Relaxed structures: In0.75Ga0.25As/In0.1875Al0.3125Ga0.5As0.8125P0.1875 on In0.5Al0.5As(001)

Each layer is strained to the substrate's lattice, and an alloy is one quasirandom cell.

Bulk In0.1875Al0.3125Ga0.5As0.8125P0.1875, strained in its (001) plane (5 Al, 13 As, 8 Ga, 3 In and 3 P atoms), relaxed in r2SCAN+rVV10:
32
Lattice="8.3099 0 0 0 8.3099 0 0 0 11.0335" pbc="T T T"
Ga 4.204 0.039 0.676
Al 8.268 0.025 0.683
In 4.227 4.123 0.73
Al 8.226 4.129 0.741
As 2.085 0.087 1.993
As 6.23 0.007 2.11
As 1.98 4.067 2.074
P 6.321 4.152 2.19
Ga 6.248 2.106 3.446
Al 2.067 2.068 3.47
In 2.109 6.243 3.516
Al 6.207 6.201 3.487
As 4.183 2.092 4.803
As 8.289 2.082 4.832
P 4.268 6.216 4.902
As 8.204 6.227 4.929
Ga 8.272 0.028 6.194
Al 8.235 4.129 6.246
Ga 4.236 4.169 6.207
Ga 4.209 8.294 6.157
As 2.08 0.077 7.466
As 2.087 4.071 7.485
As 6.242 0.005 7.578
P 6.227 4.151 7.593
Ga 2.068 2.07 8.917
Ga 6.237 2.11 8.897
Ga 6.242 6.202 8.918
In 2.051 6.235 8.956
As 4.172 2.003 10.238
As 8.282 2.092 10.32
As 4.255 6.314 10.347
As 8.19 6.215 10.434

A superlattice of the two layers (9 Al, 43 As, 15 Ga, 24 In and 5 P atoms), relaxed in r2SCAN:
96
Lattice="8.3099 0 0 0 8.3099 0 0 0 34.8083" pbc="T T T"
Ga 4.181 4.186 0.703
In 4.19 8.274 0.688
In 8.293 0.013 0.844
In 0.006 4.142 0.812
As 6.108 4.146 2.225
As 2.23 4.182 2.211
As 6.184 0.005 2.342
As 2.14 8.283 2.297
In 2.172 2.097 3.801
In 6.168 6.201 3.843
In 6.151 2.106 3.851
In 2.163 6.211 3.88
As 0.016 2.088 5.268
As 8.3 6.223 5.329
As 4.148 2.08 5.52
As 4.189 6.23 5.558
Ga 4.172 0.02 6.901
In 8.286 0.027 6.867
Ga 4.171 4.135 6.892
In 8.287 4.13 6.864
As 2.177 0.001 8.307
As 2.171 4.152 8.275
As 6.124 0.099 8.397
As 6.133 4.059 8.366
In 2.133 2.096 9.859
Ga 6.159 2.099 9.855
In 2.147 6.211 9.852
In 6.166 6.216 9.854
As 8.204 2.092 11.222
As 0.004 6.222 11.312
As 4.244 2.17 11.421
As 4.153 6.137 11.515
In 8.294 0.025 12.814
In 4.16 0.022 12.934
Ga 4.172 4.133 12.926
In 8.288 4.133 12.861
As 2.152 4.126 14.35
As 2.026 0.024 14.426
As 6.151 4.16 14.382
As 6.275 8.301 14.432
In 2.052 6.213 15.948
In 2.046 2.093 16.002
In 6.251 2.079 15.955
In 6.244 6.228 15.988
As 4.172 1.988 17.499
As 4.139 6.325 17.513
As 8.276 2.107 17.608
As 0 6.204 17.603
Ga 4.165 0.013 18.929
Al 8.293 0.002 18.916
In 4.208 4.147 18.955
Al 8.244 4.156 18.99
As 2.074 0.084 20.265
As 1.985 4.067 20.331
As 6.228 8.286 20.317
P 6.315 4.176 20.404
Ga 6.247 2.104 21.64
Al 2.065 2.071 21.718
Al 6.206 6.2 21.723
In 2.108 6.239 21.768
As 4.193 2.092 23.022
As 8.276 2.085 23.05
P 4.272 6.216 23.136
As 8.199 6.226 23.163
Ga 8.267 0.032 24.413
Ga 4.245 4.167 24.43
Ga 4.212 8.296 24.378
Al 8.233 4.128 24.468
As 2.078 0.079 25.678
As 2.087 4.071 25.701
As 6.242 0.007 25.795
P 6.232 4.152 25.814
Ga 2.068 2.068 27.128
Ga 6.239 2.111 27.108
Ga 6.245 6.205 27.129
In 2.049 6.238 27.17
As 4.175 2.005 28.438
As 8.282 2.085 28.528
As 8.188 6.224 28.648
As 4.26 6.317 28.552
Ga 4.214 0.046 29.908
Al 8.263 0.03 29.941
In 4.23 4.122 29.96
Al 8.226 4.125 29.962
As 2.101 0.091 31.218
As 1.976 4.065 31.283
As 6.216 0.014 31.37
P 6.331 4.141 31.412
Al 2.081 2.077 32.681
Ga 6.246 2.124 32.709
In 2.12 6.238 32.718
Al 6.203 6.175 32.708
As 0.02 2.06 34.038
As 4.156 2.178 34.049
P 4.268 6.119 34.105
As 8.211 6.248 34.098
